Relaxed structures from a DFT study of these cases:
- the reaction C4H9S* → C4H9* + S* at a full inhibitor layer of butanethiol (bound by BuSH → C4H9S* + ½ H2; 6.1 per nm²) on bare Co(0001)
- the reaction C4H9S* → C4H8 + SH* at a full inhibitor layer of butanethiol (bound by BuSH → C4H9S* + ½ H2; 6.1 per nm²) on bare Co(0001)

They can include metastable forms and reference structures, such as a clean host or a free molecule. Learned potentials proposed many of the starting structures, and made any amorphous part.

A slab (C36Co112H81S9, net moment 200.5 μB), relaxed in r2SCAN+rVV10 with the first 56 atoms held:
238
Lattice="13.0347 0 0 -6.5174 11.2884 0 0 0 30" pbc="T T F"
Co 3.724 0.537 6
Co 10.242 0.537 6
Co -0.466 1.344 6
Co 6.052 1.344 6
Co 1.862 2.15 6
Co 8.38 2.15 6
Co 4.19 2.957 6
Co 10.707 2.957 6
Co 0 3.763 6
Co 6.517 3.763 6
Co 2.328 4.569 6
Co 8.845 4.569 6
Co -1.862 5.375 6
Co 4.655 5.375 6
Co 0.465 6.182 6
Co 6.983 6.182 6
Co -3.724 6.988 6
Co 2.793 6.988 6
Co -1.397 7.794 6
Co 5.121 7.794 6
Co 0.931 8.601 6
Co 7.448 8.601 6
Co -3.259 9.407 6
Co 3.259 9.407 6
Co -0.931 10.213 6
Co 5.586 10.213 6
Co -5.121 11.02 6
Co 1.397 11.02 6
Co 5.121 0.269 8.001
Co 11.638 0.269 8.001
Co 0.931 1.075 8.001
Co 7.448 1.075 8.001
Co 3.259 1.881 8.001
Co 9.776 1.881 8.001
Co -0.931 2.688 8.001
Co 5.586 2.688 8.001
Co 1.397 3.494 8.001
Co 7.914 3.494 8.001
Co 3.724 4.3 8.001
Co 10.242 4.3 8.001
Co -0.465 5.107 8.001
Co 6.052 5.107 8.001
Co 1.862 5.913 8.001
Co 8.38 5.913 8.001
Co -2.328 6.719 8.001
Co 4.19 6.719 8.001
Co 0 7.526 8.001
Co 6.517 7.526 8.001
Co -4.19 8.332 8.001
Co 2.328 8.332 8.001
Co -1.862 9.138 8.001
Co 4.655 9.138 8.001
Co 0.466 9.945 8.001
Co 6.983 9.945 8.001
Co -3.724 10.751 8.001
Co 2.793 10.751 8.001
Co 10.731 2.952 10.048
Co 6.532 3.768 10.046
Co 8.84 4.585 10.047
Co 5.123 7.801 10.042
Co 3.734 0.548 10.088
Co 10.253 0.531 10.064
Co -0.455 1.341 10.092
Co 6.062 1.35 10.053
Co 1.88 2.15 10.065
Co 8.408 2.166 10.064
Co 4.194 2.975 10.073
Co 0.003 3.772 10.057
Co 2.329 4.577 10.076
Co -1.867 5.388 10.074
Co 4.663 5.384 10.059
Co 0.47 6.192 10.061
Co 6.987 6.197 10.075
Co -3.724 7.002 10.055
Co 2.785 6.999 10.068
Co -1.405 7.809 10.075
Co 0.916 8.603 10.062
Co 7.447 8.607 10.069
Co -3.258 9.404 10.069
Co 3.259 9.412 10.072
Co -0.929 10.232 10.064
Co 5.601 10.203 10.069
Co -5.113 11.024 10.065
Co 1.413 11.016 10.061
Co 7.47 1.08 11.933
Co 10.218 4.288 11.944
Co 5.173 0.291 12.035
Co 11.613 0.256 12.032
Co 1.001 1.073 12.023
Co 3.289 1.917 12.049
Co 9.834 1.883 12.025
Co -0.931 2.697 12.026
Co 5.608 2.684 11.993
Co 1.383 3.474 12.005
Co 7.934 3.498 12.028
Co 3.737 4.32 12.012
Co -0.44 5.105 11.996
Co 6.061 5.061 11.973
Co 1.847 5.921 12.028
Co 8.405 5.936 12.02
Co -2.37 6.733 12.016
Co 4.168 6.72 11.999
Co -0.059 7.508 12.038
Co 6.493 7.529 12.018
Co -4.234 8.349 12.027
Co 2.286 8.325 11.983
Co 4.617 9.096 12.002
Co -1.812 9.214 12.03
Co 0.476 9.924 12.02
Co 7.012 9.99 12.027
Co -3.711 10.761 12.008
Co 2.785 10.766 12.045
S 4.68 1.694 13.812
S 0.42 2.361 13.775
S 3.182 5.733 13.795
S 7.054 6.243 13.768
S -1.075 6.325 13.776
S -3.223 9.27 13.817
S 1.762 9.871 13.838
S 5.639 9.868 13.808
S 8.846 2.599 13.874
H 2.947 0.137 14.911
H 10.835 3.597 14.859
H 5.001 3.793 14.959
H 3.103 7.794 15.039
H 4.01 11.188 15.006
H 7.627 0.532 15.088
H 12.156 0.602 15.128
H 6.425 2.743 15.095
H 2.194 3.331 15.084
C 9.775 3.604 15.128
H 0.732 4.334 15.103
H 9.406 4.632 15.067
H -0.757 8.309 15.094
H -4.937 10.309 15.122
H -0.173 10.591 15.101
C 5.336 2.776 15.178
C 1.109 3.314 15.208
C 3.613 6.844 15.22
H 4.691 7.013 15.161
H 8.765 7.04 15.245
H 0.641 7.213 15.215
C -0.45 7.271 15.241
C -3.847 10.396 15.153
C 0.9 10.756 15.228
C 5.064 10.963 15.188
C 7.677 6.997 15.338
H 7.287 8.019 15.351
H -2.137 6.724 16.442
H 1.059 1.633 16.539
H 9.927 1.954 16.485
C 4.842 2.267 16.518
H -0.414 2.586 16.526
C 0.68 2.662 16.508
C 9.517 2.971 16.485
H 7.632 5.188 16.504
H -0.797 5.602 16.541
H 2.115 5.994 16.503
H 6.139 6.098 16.541
C 3.193 6.191 16.524
C -1.043 6.67 16.501
H 4.683 9.319 16.517
C -3.261 9.946 16.48
H 6.339 9.887 16.537
H -2.172 10.072 16.453
C 5.297 10.227 16.498
H 5.084 1.203 16.613
H 3.749 2.337 16.553
H 8.434 2.856 16.619
H 3.673 5.209 16.607
C 7.229 6.206 16.551
H -3.44 8.872 16.612
H 1.218 9.171 16.636
C 1.417 10.244 16.558
H 2.506 10.355 16.589
H 2.909 0.48 17.575
H 6.535 2.971 17.644
H -1.87 3.857 17.557
H 5.197 4.091 17.615
H 9.681 4.773 17.649
H 10.485 0.12 17.714
H 12.135 0.696 17.694
H 7.522 0.753 17.667
C 5.443 3.027 17.698
C 1.158 3.425 17.739
H 2.246 3.541 17.696
C 10.08 3.753 17.665
H 0.752 4.442 17.714
H 3.02 7.997 17.685
H -0.834 8.417 17.738
H -4.926 10.618 17.667
C -3.833 10.702 17.676
H -0.295 10.866 17.698
C 0.796 10.968 17.748
C 5.01 11.075 17.733
C 7.663 6.882 17.849
C 3.533 7.031 17.752
H 8.754 6.997 17.845
H 0.531 7.32 17.812
H 4.605 7.259 17.752
C -0.564 7.355 17.776
H 7.254 7.9 17.877
C 4.969 2.487 19.041
C 0.763 2.746 19.044
C 9.756 3.088 18.997
C -1.138 6.722 19.037
H -2.231 6.756 19.031
C -3.289 10.183 19.001
H -2.199 10.265 19.038
C 5.287 10.327 19.031
H 1.168 1.732 19.097
H 10.204 2.093 19.057
H 3.88 2.548 19.13
H -0.324 2.671 19.136
H 8.676 2.965 19.121
H 7.651 5.106 19.091
H -0.844 5.672 19.12
H 6.144 6.018 19.134
H 2.082 6.136 19.101
C 7.231 6.115 19.091
C 3.156 6.336 19.056
H -3.542 9.128 19.14
H 4.681 9.42 19.1
H 6.337 10.027 19.093
C 1.297 10.441 19.087
H 5.247 1.436 19.158
H 3.669 5.375 19.152
H 1.083 9.373 19.192
H 2.377 10.571 19.181
H 10.125 3.675 19.842
H -3.693 10.741 19.848
H 5.403 3.044 19.874
H 1.132 3.301 19.91
H 3.419 6.943 19.924
H -0.794 7.239 19.935
H 5.068 10.945 19.904
H 0.826 10.961 19.924
H 7.558 6.615 20.005

A slab (C32Co112H73S9, net moment 200.5 μB), relaxed in r2SCAN+rVV10 with the first 56 atoms held:
226
Lattice="13.0347 0 0 -6.5174 11.2884 0 0 0 30" pbc="T T F"
Co 3.724 0.537 6
Co 10.242 0.537 6
Co -0.466 1.344 6
Co 6.052 1.344 6
Co 1.862 2.15 6
Co 8.38 2.15 6
Co 4.19 2.957 6
Co 10.707 2.957 6
Co 0 3.763 6
Co 6.517 3.763 6
Co 2.328 4.569 6
Co 8.845 4.569 6
Co -1.862 5.375 6
Co 4.655 5.375 6
Co 0.465 6.182 6
Co 6.983 6.182 6
Co -3.724 6.988 6
Co 2.793 6.988 6
Co -1.397 7.794 6
Co 5.121 7.794 6
Co 0.931 8.601 6
Co 7.448 8.601 6
Co -3.259 9.407 6
Co 3.259 9.407 6
Co -0.931 10.213 6
Co 5.586 10.213 6
Co -5.121 11.02 6
Co 1.397 11.02 6
Co 5.121 0.269 8.001
Co 11.638 0.269 8.001
Co 0.931 1.075 8.001
Co 7.448 1.075 8.001
Co 3.259 1.881 8.001
Co 9.776 1.881 8.001
Co -0.931 2.688 8.001
Co 5.586 2.688 8.001
Co 1.397 3.494 8.001
Co 7.914 3.494 8.001
Co 3.724 4.3 8.001
Co 10.242 4.3 8.001
Co -0.465 5.107 8.001
Co 6.052 5.107 8.001
Co 1.862 5.913 8.001
Co 8.38 5.913 8.001
Co -2.328 6.719 8.001
Co 4.19 6.719 8.001
Co 0 7.526 8.001
Co 6.517 7.526 8.001
Co -4.19 8.332 8.001
Co 2.328 8.332 8.001
Co -1.862 9.138 8.001
Co 4.655 9.138 8.001
Co 0.466 9.945 8.001
Co 6.983 9.945 8.001
Co -3.724 10.751 8.001
Co 2.793 10.751 8.001
Co 10.253 0.542 10.048
Co 6.056 1.344 10.049
Co 5.122 7.8 10.043
Co 3.733 0.542 10.094
Co -0.452 1.347 10.08
Co 1.883 2.152 10.07
Co 8.403 2.162 10.062
Co 4.194 2.972 10.071
Co 10.725 2.966 10.073
Co 0.004 3.771 10.064
Co 6.53 3.768 10.053
Co 2.328 4.571 10.082
Co 8.85 4.583 10.064
Co -1.867 5.381 10.083
Co 4.663 5.382 10.058
Co 0.469 6.187 10.058
Co 6.981 6.195 10.074
Co -3.727 6.996 10.06
Co 2.785 6.996 10.065
Co -1.405 7.805 10.069
Co 0.919 8.601 10.058
Co 7.451 8.608 10.068
Co -3.256 9.399 10.075
Co 3.268 9.412 10.062
Co -0.928 10.228 10.066
Co 5.606 10.206 10.066
Co -5.109 11.024 10.061
Co 1.41 11.007 10.054
Co 7.472 1.072 11.924
Co 5.174 0.288 12.043
Co 11.626 0.261 11.981
Co 1.005 1.066 12.02
Co 9.826 1.858 12.02
Co -0.917 2.702 12.029
Co 5.609 2.673 11.995
Co 1.375 3.466 12.021
Co 7.897 3.494 12.005
Co 3.742 4.316 12.01
Co 10.193 4.28 12.041
Co -0.445 5.109 11.999
Co 6.057 5.071 11.985
Co 1.85 5.923 12.028
Co 8.396 5.944 12.03
Co -2.365 6.73 12.012
Co 4.167 6.717 11.998
Co -0.049 7.512 12.018
Co 6.491 7.548 12.009
Co -4.231 8.345 12.032
Co 2.31 8.336 11.962
Co 4.643 9.106 12.008
Co -1.807 9.212 12.032
Co 0.479 9.923 12.028
Co 6.997 9.975 12.035
Co -3.722 10.752 12.019
Co 2.798 10.769 12.022
Co 3.291 1.913 12.051
S 4.682 1.669 13.824
S 0.391 2.265 13.809
S 9.274 3.061 13.786
S 3.17 5.693 13.796
S -1.045 6.345 13.772
S 7.005 6.31 13.767
S -3.219 9.262 13.816
S 1.778 9.96 13.822
S 5.645 9.944 13.857
H 5.117 11.215 14.043
H 5.118 3.777 14.928
H 2.956 0.103 14.95
H 7.939 0.742 15.023
H 6.522 2.7 15.012
H 2.245 3.28 14.996
H -1.78 3.674 15.011
H 3.147 7.801 14.965
C 5.438 2.754 15.141
H 4.737 7.023 15.054
H 0.755 7.215 15.118
H -0.625 8.336 15.055
C 1.176 3.202 15.204
H 0.747 4.208 15.173
C 3.662 6.855 15.154
H 8.835 6.958 15.187
C -0.332 7.293 15.198
H -4.877 10.235 15.25
C -3.791 10.353 15.203
H 0.034 10.927 15.175
C 1.125 10.995 15.216
C 10.192 3.703 15.262
H 9.892 4.746 15.381
C 7.757 6.898 15.358
H 7.371 7.908 15.516
H 7.708 4.933 16.193
H 10.231 1.844 16.332
H -2.013 10.05 16.364
H 1.404 1.517 16.509
C 4.989 2.271 16.507
C 0.893 2.485 16.512
C 9.863 2.866 16.483
C 7.4 5.944 16.482
H 2.235 5.998 16.518
C 3.302 6.253 16.496
C -0.866 6.716 16.495
H -1.961 6.776 16.488
C -3.096 9.915 16.481
C 1.688 10.46 16.519
H 2.777 10.587 16.527
H 5.228 1.207 16.61
H -0.177 2.258 16.582
H 3.897 2.348 16.573
H 8.773 2.788 16.586
H 3.837 5.304 16.622
H -0.621 5.649 16.551
H 6.311 5.907 16.597
H -3.254 8.84 16.637
H 1.505 9.38 16.56
H 3.131 0.458 17.572
H 6.717 2.988 17.574
H 2.385 3.554 17.647
H 5.374 4.105 17.572
H 9.117 6.507 17.647
H 4.67 7.527 17.553
H 3.022 8.094 17.571
H 7.774 0.906 17.721
C 5.625 3.043 17.659
C 1.323 3.299 17.73
H -1.501 3.534 17.667
H 0.791 4.258 17.729
C 3.634 7.19 17.652
C -0.325 7.431 17.728
H 0.77 7.395 17.716
H -0.598 8.491 17.679
C -3.574 10.678 17.712
H -0.014 10.989 17.711
C 1.074 11.115 17.75
C 10.447 3.453 17.764
C 8.048 6.326 17.815
H 7.399 8.405 17.817
H -4.66 10.569 17.808
H 10.081 4.476 17.89
H 7.988 5.469 18.496
C 7.421 7.541 18.485
H 6.394 7.328 18.787
H 10.466 1.6 18.892
H -1.811 10.365 18.942
C 5.185 2.52 19.019
C 1.066 2.566 19.04
C 10.096 2.624 18.992
C 3.419 6.534 19.009
C -0.844 6.824 19.025
C -2.892 10.205 18.989
H 5.458 1.469 19.141
H 1.621 1.625 19.077
H 4.1 2.593 19.135
H 9.012 2.568 19.13
H 4.066 5.66 19.129
H -0.541 5.777 19.116
H 2.386 6.189 19.118
H -1.936 6.852 19.061
H -3.057 9.137 19.148
H 1.379 9.464 19.122
C 1.608 10.531 19.051
H 2.694 10.639 19.112
H 0.006 2.325 19.154
H 7.973 7.831 19.382
H 5.645 3.082 19.835
H 3.629 7.223 19.83
H 10.526 3.049 19.901
H 1.367 3.165 19.903
H -0.469 7.36 19.899
H -3.265 10.738 19.866
H 1.174 11.026 19.922
